Relaxed structures: amorphous SiO2/HfO2 with an oxide layer of 50% Al and 50% Ce

Each slab has the added oxide between SiO2 below and HfO2 above. Learned potentials melted, quenched and relaxed it. DFT then relaxed only its middle, for up to 12 steps.

A slab (Al4Ce4Hf24O110Si24), relaxed in r2SCAN:
166
Lattice="10.5 0 0 0 10.5 0 0 0 29" pbc="T T F"
O 1.002 2.716 5.3
O 2.278 7.878 5.322
O 2.104 0.169 5.363
O 9.487 4.816 5.418
O 1.642 5.239 5.429
O 3.65 2.209 5.566
O 10.461 9.365 5.625
Si 0.465 4.179 5.843
Si 2.14 1.703 5.915
Si 1.547 9.244 5.904
O 4.192 6.049 6.008
Si 2.596 6.413 6.027
O 9.032 7.354 6.008
O 7.857 9.764 5.971
O 6.905 5.936 6.066
O 5.622 3.816 6.165
O 6.033 1.217 6.337
Si 8.516 5.862 6.279
Si 9.152 8.893 6.437
Si 4.952 2.414 6.513
Si 5.515 5.344 6.68
Si 6.982 0.121 7.039
O 0.287 3.91 7.433
O 1.738 9.137 7.508
O 2.01 1.713 7.551
O 2.138 6.531 7.582
O 8.753 5.523 7.843
O 6.092 9.52 7.869
O 8.085 0.843 8.023
O 4.447 2.524 8.064
O 9.304 9.105 8.072
O 5.449 5.414 8.316
O 3.814 0.083 8.431
Si 2.284 7.912 8.404
Si 9.769 4.477 8.533
Si 3.244 1.565 8.593
O 3.886 8.082 8.653
Si 4.805 9.402 8.84
Si 8.797 10.265 9.03
O 9.026 3.343 9.362
O 0.159 5.348 9.568
O 1.388 7.791 9.719
O 10.029 0.448 9.799
Si 5.836 5.287 9.922
O 2.669 2.154 9.984
O 7.91 9.532 10.164
O 6.693 3.933 10.321
O 6.743 6.549 10.425
Si 0.723 6.532 10.487
O 5.145 9.531 10.454
Si 8.149 3.378 10.73
O 4.441 5.082 10.773
O 8.233 1.828 11.248
Si 9.629 0.974 11.271
O 3.941 7.485 11.335
O 1.881 5.834 11.376
O 10.009 7.114 11.372
O 0.376 2.008 11.53
Si 2.027 2.119 11.453
Ce 8.086 7.923 11.509
Si 3.477 5.983 11.722
Si 4.855 8.692 11.829
O 8.92 4.2 11.921
O 2.687 0.824 12.111
O 2.1 3.403 12.421
O 9.516 10.311 12.359
O 6.227 8.356 12.668
O 3.957 9.337 13.036
Ce 0.12 3.872 13.188
O 3.562 5.884 13.315
Si 3.53 0.357 13.39
O 4.944 1.14 13.536
Al 9.201 0.013 14.081
O 10.059 5.913 14.083
O 1.695 8.184 14.107
O 10.035 1.736 14.206
O 8.939 8.597 14.197
O 7.435 0.219 14.375
Al 3.103 7.165 14.395
O 2.617 0.563 14.699
Si 6.027 0.982 14.732
O 7.397 6.398 14.878
Si 8.841 5.737 15.174
Hf 0.16 8.052 15.211
Ce 6.793 8.457 15.213
O 6.337 2.453 15.277
O 1.324 3.463 15.287
O 4.665 7.499 15.264
Hf 1.068 1.447 15.481
O 8.763 4.169 15.546
O 10.343 10.126 15.55
O 2.286 6.392 15.798
O 5.391 10.391 15.792
Al 1.78 4.813 16.282
O 9.54 6.62 16.35
Hf 7.635 2.979 16.651
O 8.26 8.876 17.166
O 8.553 1.265 17.266
O 3.208 4.49 17.334
Ce 4.297 6.734 17.278
O 0.804 1.177 17.443
O 6.171 4.492 17.396
O 3.248 8.697 17.44
O 3.468 1.48 17.546
O 0.455 8.292 17.541
O 5.828 8.4 17.494
O 0.665 5.134 17.622
O 6.03 1.623 17.764
Hf 4.595 10.228 17.801
Hf 9.787 10.171 17.753
Al 10.145 6.616 18.049
Hf 4.596 3.104 18.055
O 8.188 3.296 18.702
O 8.468 6.562 18.789
Hf 7.255 8.393 18.944
O 3.036 6.631 19.03
Hf 1.975 1.435 19.12
Hf 1.97 8.484 19.068
Hf 7.41 1.351 19.174
Hf 1.904 4.776 19.201
Hf 7.159 4.995 19.168
O 8.477 10.128 19.359
O 3.159 10.214 19.369
O 5.925 10.154 19.445
O 3.204 3.152 19.491
O 5.945 6.663 19.491
O 0.608 10.152 19.495
O 0.706 3.136 19.621
O 0.583 6.701 19.61
O 5.831 3.299 19.674
O 1.792 1.432 21.235
O 7.039 1.427 21.223
O 1.795 4.929 21.242
O 7.042 4.934 21.226
O 1.792 8.424 21.235
O 7.04 8.426 21.23
O 4.512 1.42 21.423
O 9.768 1.43 21.425
O 4.517 4.923 21.432
O 9.769 4.927 21.429
O 4.516 8.421 21.429
O 9.767 8.428 21.423
Hf 0.385 3.178 21.723
Hf 5.628 3.172 21.707
Hf 0.386 6.678 21.72
Hf 5.634 6.673 21.717
Hf 0.383 10.177 21.715
Hf 5.63 10.173 21.712
Hf 3.048 1.419 22.82
Hf 8.295 1.427 22.809
Hf 3.051 4.92 22.825
Hf 8.295 4.927 22.812
Hf 3.048 8.419 22.82
Hf 8.298 8.427 22.812
O 1.756 3.172 23.198
O 4.199 3.167 23.242
O 7.003 3.179 23.174
O 9.443 3.176 23.244
O 1.756 6.679 23.197
O 4.199 6.669 23.247
O 7.005 6.678 23.191
O 9.445 6.679 23.238
O 1.756 10.176 23.186
O 4.199 10.169 23.245
O 7.004 10.183 23.181
O 9.445 10.177 23.238

A slab (Al4Ce4Hf24O110Si24), relaxed in r2SCAN:
166
Lattice="10.5 0 0 0 10.5 0 0 0 29" pbc="T T F"
O 3.56 4.599 5.214
O 1.228 3.155 5.417
O 5.62 2.829 5.54
O 6.222 5.467 5.468
O 1.014 5.761 5.567
O 0.452 0.403 5.811
O 6.392 0.08 5.925
Si 5.069 4.354 5.86
Si 2.032 4.522 5.866
O 8.871 6.285 5.882
O 6.923 8.059 5.989
O 0.21 8.219 6.072
Si 7.275 6.494 6.223
Si 0.953 1.858 6.378
Si 10.4 6.647 6.368
Si 6.131 1.59 6.492
Si 10.399 9.663 6.744
Si 7.186 9.444 6.804
O 8.786 9.761 6.914
O 2.431 1.623 6.987
O 7.603 1.926 7.051
O 10.278 2.245 7.432
O 4.848 4.446 7.467
O 2.263 4.556 7.478
O 5.017 1.381 7.645
O 8.531 4.134 7.807
O 7.056 6.276 7.814
Si 8.781 2.547 7.939
O 0.083 6.417 7.978
Si 3.51 1.493 8.179
O 0.661 9.747 8.19
O 6.623 9.384 8.339
Si 3.548 4.322 8.436
Si 7.683 5.137 8.745
O 3.064 0.186 8.989
O 3.448 2.837 9.084
O 8.574 2.116 9.46
O 3.665 5.509 9.488
Si 0.156 5.864 9.476
Si 1.427 10.348 9.478
O 8.968 6.007 9.574
Si 7.01 9.123 9.929
O 0.239 0.852 10.089
O 1.39 6.754 10.14
O 0.369 4.441 10.168
O 7.03 4.984 10.212
O 8.245 10.139 10.25
Si 9.143 0.981 10.472
O 7.521 7.698 10.491
Si 2.82 6.148 10.701
O 1.615 9.323 10.688
O 5.583 9.289 10.716
Si 7.988 6.221 11.039
O 3.834 7.213 11.413
O 2.417 4.988 11.758
O 9.488 6.148 11.893
Si 4.67 8.567 11.856
O 8.728 1.461 11.97
Al 0.566 4.698 11.955
Si 1.892 9.618 12.267
O 3.535 9.605 12.33
O 7.052 6.123 12.448
O 1.378 0.568 12.736
O 10.168 3.472 12.761
Si 8.845 2.654 13.084
O 1.113 8.469 13.125
O 7.499 3.602 13.212
O 4.93 4.441 13.161
O 5.564 8.305 13.193
Si 6.47 4.859 13.419
O 0.981 5.566 13.571
Hf 10.171 7.124 13.571
O 8.529 8.326 13.649
Al 6.96 7.405 13.989
Ce 3.139 5.349 14.056
Al 1.644 0.831 14.418
O 9.042 1.935 14.546
O 6.426 5.827 14.731
O 2.871 10.112 14.793
O 1.937 2.532 14.9
O 9.102 5.986 14.966
O 3.071 7.169 15.003
Ce 5.165 9.774 15.216
Ce 8.866 9.997 15.314
O 6.759 8.504 15.427
O 0.376 0.15 15.498
O 0.173 7.742 15.774
Hf 2.092 8.661 16.026
O 7.2 0.425 16.099
Ce 10.096 3.155 16.191
O 3.321 4.325 16.241
Si 2.807 2.765 16.288
Si 9.904 6.362 16.319
O 3.812 1.535 16.522
O 0.398 5.11 16.59
O 3.965 9.075 16.677
O 1.64 2.62 17.444
O 8.563 3.979 17.46
O 8.921 6.737 17.588
O 2.37 7.206 17.649
O 9.5 1.585 17.745
O 9.184 9.617 17.679
O 5.534 4.386 17.812
O 5.613 6.845 17.809
O 1.794 9.947 17.809
Hf 3.884 5.733 17.922
O 5.718 9.668 18.013
Hf 7.409 0.208 18.237
Hf 4.003 0.256 18.203
Hf 7.228 5.413 18.151
O 5.72 1.556 18.254
Al 0.153 0.145 18.405
O 3.466 4.134 19.161
Hf 9.18 7.992 19.336
Hf 9.01 2.912 19.361
Hf 5.33 3.077 19.364
Hf 5.599 8.132 19.373
Hf 1.959 8.191 19.395
Hf 1.792 3.007 19.473
O 0.157 4.019 19.509
O 7.243 3.985 19.635
O 7.467 9.142 19.583
O 3.785 9.238 19.577
O 0.22 9.3 19.62
O 3.655 1.596 19.748
O 0.443 1.394 19.76
O 7.703 1.359 19.844
O 7.382 6.645 19.776
O 3.898 6.677 19.774
O 0.375 6.842 19.827
O 2.095 2.601 21.472
O 5.598 2.604 21.469
O 9.089 2.607 21.473
O 2.111 7.85 21.465
O 5.604 7.853 21.465
O 9.097 7.855 21.472
O 2.1 0.075 21.661
O 5.604 0.078 21.66
O 9.102 0.077 21.663
O 2.103 5.323 21.665
O 5.603 5.325 21.667
O 9.103 5.329 21.675
Hf 3.852 1.192 21.95
Hf 0.351 1.191 21.954
Hf 7.351 1.196 21.952
Hf 0.356 6.438 21.955
Hf 3.855 6.441 21.951
Hf 7.352 6.444 21.957
Hf 2.106 9.103 23.05
Hf 5.604 9.106 23.049
Hf 2.101 3.855 23.057
Hf 5.6 3.855 23.057
Hf 9.099 3.856 23.062
Hf 9.103 9.107 23.055
O 0.345 2.559 23.428
O 3.85 2.561 23.424
O 7.344 2.563 23.43
O 0.36 7.809 23.422
O 3.859 7.812 23.423
O 7.349 7.814 23.429
O 0.355 5.001 23.487
O 3.849 5.004 23.483
O 7.35 5.006 23.487
O 0.353 10.25 23.48
O 3.853 10.254 23.475
O 7.355 10.256 23.477

A slab (Al4Ce4Hf24O110Si24), relaxed in r2SCAN:
166
Lattice="10.5 0 0 0 10.5 0 0 0 29" pbc="T T F"
O 8.038 7.598 5.263
O 1.297 8.131 5.349
O 9.515 9.741 5.286
O 1.598 0.231 5.513
O 1.614 5.299 5.466
O 8.597 4.931 5.649
O 6.602 9.758 5.742
O 2.584 2.646 5.763
Si 0.568 9.525 5.846
Si 8.099 9.102 5.893
O 4.185 0.449 6.224
Si 8.619 6.443 6.227
Si 1.216 6.733 6.189
Si 2.69 1.112 6.346
O 0.085 3.268 6.261
Si 1.607 3.85 6.271
O 10.165 6.702 6.629
Si 9.147 3.828 6.724
O 7.977 2.748 6.89
Si 5.559 10.349 6.882
O 2.138 6.81 7.524
O 8.351 9.051 7.505
O 0.426 9.484 7.473
O 6.371 1.012 7.629
O 7.773 6.522 7.6
O 2.039 4.202 7.789
O 2.243 1.185 7.915
O 9.152 0.88 8.09
Si 7.746 1.691 8.086
O 5.19 9.317 8.114
O 9.245 4.48 8.233
Si 9.56 9.828 8.26
Si 2.451 5.575 8.537
Si 8.066 5.465 8.78
O 4.051 5.562 8.783
O 6.657 4.666 8.86
Si 2.583 1.515 9.454
Si 5.702 8.603 9.518
O 7.609 2.206 9.597
O 3.654 2.759 9.635
Si 5.409 5.46 9.555
O 5.827 6.995 9.627
O 9.649 9.094 9.718
O 3.429 0.233 9.901
O 8.491 6.511 9.95
O 7.196 9.039 9.904
O 1.859 5.765 10.035
Si 8.465 8.134 10.342
O 2.299 8.359 10.275
O 1.412 1.701 10.555
O 4.806 8.922 10.828
O 5.063 4.64 10.925
Si 3.308 9.485 10.879
Si 4.388 3.16 11.006
Si 1.731 7.044 11.034
Al 7.339 2.044 11.264
O 0.152 7.155 11.286
O 5.57 2.159 11.56
O 8.435 7.956 11.983
O 7.886 0.608 12.104
O 3.447 3.071 12.336
O 2.81 9.981 12.348
O 7.677 3.357 12.424
Si 9.599 6.917 12.469
O 2.318 7.096 12.547
Ce 1.537 1.676 12.735
O 9.271 5.371 12.664
O 10.288 2.899 13.005
Si 9.004 3.869 13.21
Si 7.449 0.281 13.592
O 5.99 10.127 13.721
Ce 5.286 2.918 13.834
O 0.847 0.03 13.894
O 10.205 7.485 13.877
Ce 1.868 8.69 13.977
O 5.043 4.808 14.374
O 4.294 7.712 14.402
O 7.449 1.652 14.524
O 8.562 10.015 14.582
O 3.025 2.089 14.74
O 8.757 3.97 14.816
O 7.343 6.88 14.78
Al 5.04 9.242 14.839
O 3.546 10.062 15.295
Hf 5.469 6.506 15.406
Ce 8.861 8.007 15.534
Si 3.677 1.093 15.802
O 5.24 1.638 15.873
Hf 8.857 1.087 15.988
O 0.452 8.71 16.041
O 5.919 8.643 16.242
Al 8.047 4.002 16.338
O 6.598 4.904 16.557
O 0.021 1.832 16.659
O 7.637 2.409 17.167
O 4.379 6.55 17.322
O 3.547 1.032 17.445
O 8.958 10.1 17.359
O 9.255 4.32 17.576
O 9.636 7.028 17.699
Hf 5.62 1.781 17.936
O 1.649 7.008 17.879
O 1.433 3.412 18.039
O 4.699 3.608 17.995
Al 5.911 8.748 18.029
Hf 0.467 8.775 18.028
O 6.838 7.17 18.108
O 6.455 10.464 18.108
O 1.23 0.211 18.155
Si 0.686 1.839 18.203
Hf 0.438 5.345 18.242
Hf 5.689 5.387 18.288
O 4.299 8.862 18.852
O 9.784 1.856 19.154
Hf 3.182 7.084 19.178
Hf 3.053 0.099 19.272
Hf 8.546 3.489 19.349
Hf 8.195 10.487 19.26
Hf 3.173 3.517 19.359
Hf 8.417 7.097 19.359
O 9.56 8.858 19.523
O 4.377 1.682 19.635
O 7.172 1.92 19.707
O 7.159 5.121 19.704
O 1.85 5.273 19.744
O 4.282 5.415 19.731
O 1.906 8.784 19.724
O 1.818 1.84 19.758
O 9.699 5.334 19.779
O 7.067 8.83 19.817
O 3.002 0.057 21.424
O 8.252 0.057 21.428
O 3 3.557 21.426
O 8.252 3.556 21.43
O 3.002 7.057 21.423
O 8.254 7.056 21.429
O 0.473 0.057 21.617
O 5.724 0.057 21.621
O 0.472 3.558 21.621
O 5.722 3.555 21.62
O 0.473 7.057 21.62
O 5.726 7.056 21.62
Hf 1.588 1.808 21.908
Hf 6.84 1.807 21.913
Hf 1.587 5.308 21.907
Hf 6.839 5.305 21.911
Hf 1.589 8.807 21.905
Hf 6.84 8.806 21.91
Hf 4.252 0.055 23.01
Hf 9.505 0.055 23.012
Hf 4.251 3.554 23.011
Hf 9.502 3.556 23.015
Hf 4.252 7.055 23.008
Hf 9.503 7.056 23.013
O 0.15 1.805 23.434
O 2.957 1.808 23.383
O 5.399 1.806 23.438
O 8.209 1.809 23.388
O 0.149 5.307 23.435
O 2.956 5.311 23.381
O 5.397 5.304 23.433
O 8.207 5.308 23.387
O 0.151 8.807 23.433
O 2.958 8.81 23.38
O 5.399 8.805 23.433
O 8.208 8.809 23.386

A slab (Al4Ce4Hf24O110Si24), relaxed in r2SCAN:
166
Lattice="10.5 0 0 0 10.5 0 0 0 29" pbc="T T F"
O 6.117 7.909 5.343
O 3.55 8.438 5.282
O 8.722 7.001 5.514
O 0.806 8.001 5.476
O 2.307 5.9 5.723
O 5.354 0.035 5.941
Si 2.321 7.546 5.904
O 6.654 5.325 5.984
Si 4.986 8.916 5.968
Si 7.18 6.887 6.074
O 6.625 2.439 6.345
Si 10.06 7.42 6.38
O 7.717 10.283 6.809
Si 6.469 0.862 6.866
O 0.992 3.598 6.917
Si 6.401 3.985 6.926
Si 1.484 5.181 6.971
O 0.138 6.085 7.141
O 9.618 8.591 7.432
O 4.889 4.062 7.496
O 2.421 7.739 7.518
O 7.299 7.582 7.559
O 4.834 8.659 7.574
Si 8.091 9.01 7.797
O 7.447 4.266 8.126
O 2.571 5.163 8.197
Si 1.266 2.675 8.251
O 0.709 1.144 8.364
O 2.889 2.609 8.443
Si 3.432 8.661 8.369
O 2.777 10.134 8.361
O 6.251 1.048 8.49
Si 3.678 4.028 8.563
Si 1.506 0.017 9.32
O 7.931 9.653 9.277
O 0.762 3.711 9.501
Si 8.007 4.304 9.594
O 0.725 9.119 9.626
Si 6.727 0.14 9.779
O 3.631 8.03 9.826
O 8.812 2.885 9.905
O 8.568 5.755 9.899
O 4.324 4.088 10.019
O 0.8 6.446 10.237
O 5.696 9.543 10.358
Si 0.9 4.859 10.668
Si 0.419 7.958 10.733
O 2.003 0.569 10.753
O 6.971 3.98 10.893
O 7.053 1.192 10.992
Si 4.68 8.454 10.979
Si 7.829 2.591 11.182
O 9.357 8.062 11.197
O 2.294 4.669 11.45
O 5.382 7.008 11.433
Si 3.679 3.852 11.492
Ce 7.795 6.71 11.702
O 10.291 4.645 11.837
O 3.516 2.31 11.932
O 9.419 0.4 12.147
Si 2.271 1.277 12.211
O 1.088 8.351 12.158
O 3.99 9.067 12.236
O 4.678 4.58 12.51
O 0.982 2.129 12.617
O 8.589 2.932 12.632
Si 4.991 6.116 12.852
Al 9.898 1.746 13.169
Si 9.527 4.345 13.219
O 7.784 8.146 13.317
Ce 9.472 9.365 13.441
O 2.56 0.252 13.47
O 8.754 5.694 13.5
Hf 2.582 8.505 13.508
O 6.352 6.194 13.633
O 3.71 6.754 13.551
O 10.2 3.557 14.434
O 9.479 1.105 14.744
O 1.505 6.88 14.748
O 0.86 9.28 14.793
Al 7.68 6.771 14.878
O 9.43 7.603 15.289
O 3.459 8.806 15.325
Si 0.487 7.857 15.548
Hf 2.835 0.217 15.647
O 4.06 1.715 15.716
Al 10.349 2.312 15.738
O 4.77 4.697 15.815
O 7.536 5.239 15.804
Ce 3.433 6.411 15.932
O 6.779 7.934 15.929
O 1.233 1.299 16.135
O 2.261 4.416 16.196
Al 3.721 3.305 16.395
O 1.046 7.949 17.059
Hf 6.371 4.874 17.232
O 10.384 2.886 17.448
O 4.994 6.643 17.581
O 5.033 3.138 17.698
O 7.598 3.114 17.749
O 5.191 9.932 17.698
O 2.651 10.346 17.706
Ce 6.316 1.259 17.786
Hf 6.49 8.265 17.788
O 7.81 10.007 17.802
O 2.575 2.837 18.03
O 2.493 6.212 18.033
Hf 1.379 4.538 18.094
O 7.455 6.447 18.103
Hf 1.179 1.224 18.293
Si 0.965 8.388 18.622
O 0.223 9.847 18.559
O 10.076 4.829 19.018
Hf 8.899 3.104 19.285
O 10.377 7.493 19.333
Hf 3.933 6.49 19.436
Hf 3.851 10.01 19.352
O 4.929 1.259 19.542
Hf 8.764 6.373 19.539
Hf 8.873 10.147 19.485
O 10.088 1.452 19.564
Hf 3.948 3.076 19.555
O 4.952 4.818 19.608
O 4.91 8.251 19.594
O 2.274 8.405 19.636
O 7.614 1.258 19.819
O 2.329 4.545 19.921
O 7.796 8.328 19.869
O 2.377 1.149 19.956
O 7.729 4.641 20.02
O 3.535 2.983 21.578
O 8.784 2.98 21.577
O 3.536 6.472 21.577
O 8.785 6.477 21.576
O 3.538 9.973 21.572
O 8.791 9.975 21.576
O 1.005 2.976 21.767
O 6.256 2.977 21.771
O 1.006 6.475 21.768
O 6.257 6.475 21.773
O 1.011 9.976 21.775
O 6.261 9.974 21.765
Hf 2.122 1.227 22.057
Hf 7.374 1.227 22.053
Hf 2.126 4.726 22.059
Hf 7.375 4.726 22.059
Hf 2.126 8.224 22.055
Hf 7.377 8.225 22.058
Hf 4.787 2.976 23.163
Hf 10.037 2.976 23.161
Hf 4.788 6.474 23.164
Hf 10.039 6.475 23.162
Hf 4.79 9.973 23.156
Hf 10.038 9.975 23.164
O 3.491 1.228 23.528
O 8.739 1.229 23.529
O 3.492 4.733 23.537
O 8.743 4.733 23.534
O 3.495 8.226 23.527
O 8.745 8.227 23.534
O 0.681 1.227 23.586
O 5.932 1.223 23.578
O 0.686 4.723 23.585
O 5.936 4.722 23.588
O 0.687 8.223 23.584
O 5.937 8.227 23.585

A slab (Al4Ce4Hf24O110Si24), relaxed in r2SCAN:
166
Lattice="10.5 0 0 0 10.5 0 0 0 29" pbc="T T F"
O 10.174 3.996 5.209
O 0.719 6.55 5.277
O 10.313 9.225 5.37
O 7.575 3.194 5.511
O 9.475 1.37 5.6
O 2.319 4.42 5.588
O 6.128 1.006 5.687
Si 0.816 5 5.841
Si 9.132 2.937 5.918
O 4.923 3.544 5.862
Si 0.765 8.012 5.981
O 2.261 8.677 6.041
O 4.152 6.164 6.13
Si 6.217 2.586 6.188
Si 10.264 0.127 6.254
O 5.412 8.695 6.264
O 3.888 0.28 6.44
Si 3.755 4.588 6.36
O 1.303 0.606 6.47
Si 5.433 10.312 6.581
Si 2.505 10.096 6.843
Si 4.936 7.294 7.006
O 0.504 5.069 7.439
O 9.269 3.171 7.522
O 6.242 6.45 7.453
O 0.287 7.834 7.525
O 9.679 10.195 7.717
O 6.409 2.52 7.813
O 3.454 4.271 7.924
O 8.171 8.088 7.875
O 6.099 10.469 8.064
Si 9.75 4.507 8.307
O 4.032 7.667 8.31
Si 9.619 8.668 8.275
O 8.523 5.543 8.433
Si 7.463 6.754 8.446
O 2.544 9.824 8.435
Si 6.594 1.3 8.875
Si 3.406 8.763 9.339
Si 3.338 4.415 9.515
O 7.966 1.32 9.696
O 10.34 4.161 9.747
O 2.404 5.735 9.701
O 5.4 1.719 9.946
O 9.86 8.621 9.854
O 4.933 4.376 10.047
O 7.064 6.775 10.046
O 4.538 9.437 10.282
O 2.687 3.303 10.488
O 2.481 8.083 10.454
Si 5.316 3.035 10.897
Si 2.135 6.612 11.048
Si 8.017 1.888 11.224
Si 9.961 4.079 11.309
Si 10.047 8.194 11.389
O 6.86 3.009 11.532
O 8.698 5.088 11.493
Si 7.726 6.371 11.481
O 9.414 2.565 11.571
O 0.607 6.995 11.555
Si 4.695 9.573 11.893
O 8.633 7.634 11.962
Al 2.421 3.949 12.139
O 7.932 0.583 12.166
O 2.876 5.722 12.183
O 4.741 0.614 12.302
O 4.516 3.245 12.342
O 0.671 4.229 12.313
O 10.234 9.567 12.271
O 6.008 8.785 12.402
O 6.72 6.184 12.765
O 3.445 8.941 12.798
Si 9.049 10.358 13.055
Al 3.978 1.632 13.435
O 2.426 2.561 13.353
O 8.246 9.338 14.048
Ce 5.702 4.397 14.058
Hf 6.63 7.943 14.061
O 9.671 0.872 14.182
Si 3.453 9.262 14.397
O 3.121 0.359 14.572
O 5.108 2.22 14.646
O 3.8 4.84 14.757
Ce 1.118 1.927 14.909
O 4.946 8.743 14.933
O 5.825 6.297 15.143
O 2.533 8.217 15.258
Ce 3.783 6.564 15.905
O 7.633 8.022 16.008
Ce 8.91 10.11 16.077
O 0.725 0.206 16.198
Al 5.805 2.009 16.198
O 0.853 3.503 16.211
O 6.412 3.669 16.268
O 6.98 0.679 16.356
O 2.913 5.346 17.611
O 4.885 1.724 17.728
O 8.016 5.685 17.799
Hf 6.947 7.508 17.788
O 9.73 1.413 17.889
O 5.415 6.006 17.918
O 8.004 9.434 17.996
O 2.143 2.151 18.062
Hf 1.38 4.103 18.083
O 0.331 5.942 18.144
O 0.215 8.979 18.132
O 5.44 9.039 18.099
Hf 1.022 0.466 18.194
Hf 6.674 4.222 18.207
O 7.282 2.273 18.431
Hf 6.54 0.376 18.458
Al 1.021 7.482 18.656
O 2.733 7.58 19.001
O 2.763 0.085 19.283
Hf 3.736 2.069 19.384
Hf 3.992 5.635 19.421
Hf 9.229 5.696 19.488
O 8.064 7.476 19.543
Hf 8.946 2.191 19.591
Hf 4.078 9.042 19.583
Hf 9.208 9.223 19.645
O 10.494 3.803 19.705
O 2.762 3.936 19.693
O 5.247 3.95 19.724
O 8.019 4.111 19.809
O 5.176 0.425 20.023
O 7.94 0.368 19.986
O 0.045 0.395 20.053
O 5.094 7.321 20.123
O 0.038 7.441 20.123
O 4.086 2.153 21.673
O 9.337 2.155 21.678
O 4.078 5.639 21.676
O 9.328 5.639 21.678
O 4.085 9.143 21.675
O 9.337 9.143 21.676
O 1.36 2.145 21.868
O 6.611 2.148 21.871
O 1.354 5.642 21.872
O 6.603 5.647 21.877
O 1.361 9.14 21.865
O 6.607 9.144 21.872
Hf 0.247 0.392 22.158
Hf 5.496 0.398 22.16
Hf 0.237 3.892 22.164
Hf 5.49 3.896 22.163
Hf 0.242 7.391 22.161
Hf 5.49 7.395 22.163
Hf 2.828 2.144 23.256
Hf 8.079 2.148 23.261
Hf 2.823 5.64 23.26
Hf 8.074 5.645 23.264
Hf 2.827 9.14 23.256
Hf 8.077 9.145 23.258
O 4.118 0.396 23.624
O 9.37 0.397 23.625
O 4.114 3.894 23.634
O 9.364 3.896 23.639
O 4.115 7.393 23.631
O 9.367 7.393 23.629
O 1.679 0.39 23.683
O 6.93 0.396 23.686
O 1.673 3.892 23.69
O 6.923 3.896 23.692
O 1.676 7.393 23.688
O 6.926 7.399 23.693
